Relaxed crystal structures

AlSe2 (P-3m1), relaxed in r2SCAN+rVV10:
{"group": "P-3m1", "cell": {"a": 3.741, "c": 5.153}, "sites": [["Al", "1a", 0, 0, 0], ["Se", "2d", "1/3", "2/3", 0.262]]}

RhSe2 (Pa-3), relaxed in r2SCAN+rVV10:
{"group": "Pa-3", "cell": {"a": 6.025}, "sites": [["Rh", "4a", 0, 0, 0], ["Se", "8c", 0.3771, 0.3771, 0.3771]]}

RhSe2 (Pa-3), relaxed in r2SCAN+D3:
{"group": "Pa-3", "cell": {"a": 6.018}, "sites": [["Rh", "4a", 0, 0, 0], ["Se", "8c", 0.3773, 0.3773, 0.3773]]}

ScSe2 (P-3m1), relaxed in r2SCAN+rVV10:
{"group": "P-3m1", "cell": {"a": 3.835, "c": 5.771}, "sites": [["Sc", "1a", 0, 0, 0], ["Se", "2d", "1/3", "2/3", 0.258]]}
